Relaxed crystal structures

Ba4Fe4O11 (Amm2), relaxed in r2SCAN:
{"group": "Amm2", "cell": {"a": 5.588, "b": 8.031, "c": 11.19}, "sites": [["Ba", "2b", 0.5, 0, 0.5], ["Ba", "2b", 0.5, 0, 0.0001], ["Ba", "2a", 0, 0, 0.25], ["Ba", "2a", 0, 0, 0.7423], ["Fe", "4d", 0, 0.2347, 0.4972], ["Fe", "4e", 0.5, 0.2504, 0.2553], ["O", "2a", 0, 0, 0.4953], ["O", "2b", 0.5, 0, 0.2525], ["O", "2b", 0.5, 0, 0.7409], ["O", "8f", 0.2362, 0.263, 0.3779], ["O", "8f", 0.2323, 0.2615, 0.6129]]}

GdUSe4 (Imm2), relaxed in r2SCAN:
{"group": "Imm2", "cell": {"a": 4.017, "b": 5.625, "c": 13.334}, "sites": [["Gd", "2a", 0, 0, 0], ["U", "2a", 0, 0, 0.2804], ["Se", "2b", 0, 0.5, 0.3481], ["Se", "2b", 0, 0.5, 0.9325], ["Se", "4d", 0, 0.2521, 0.6456]]}
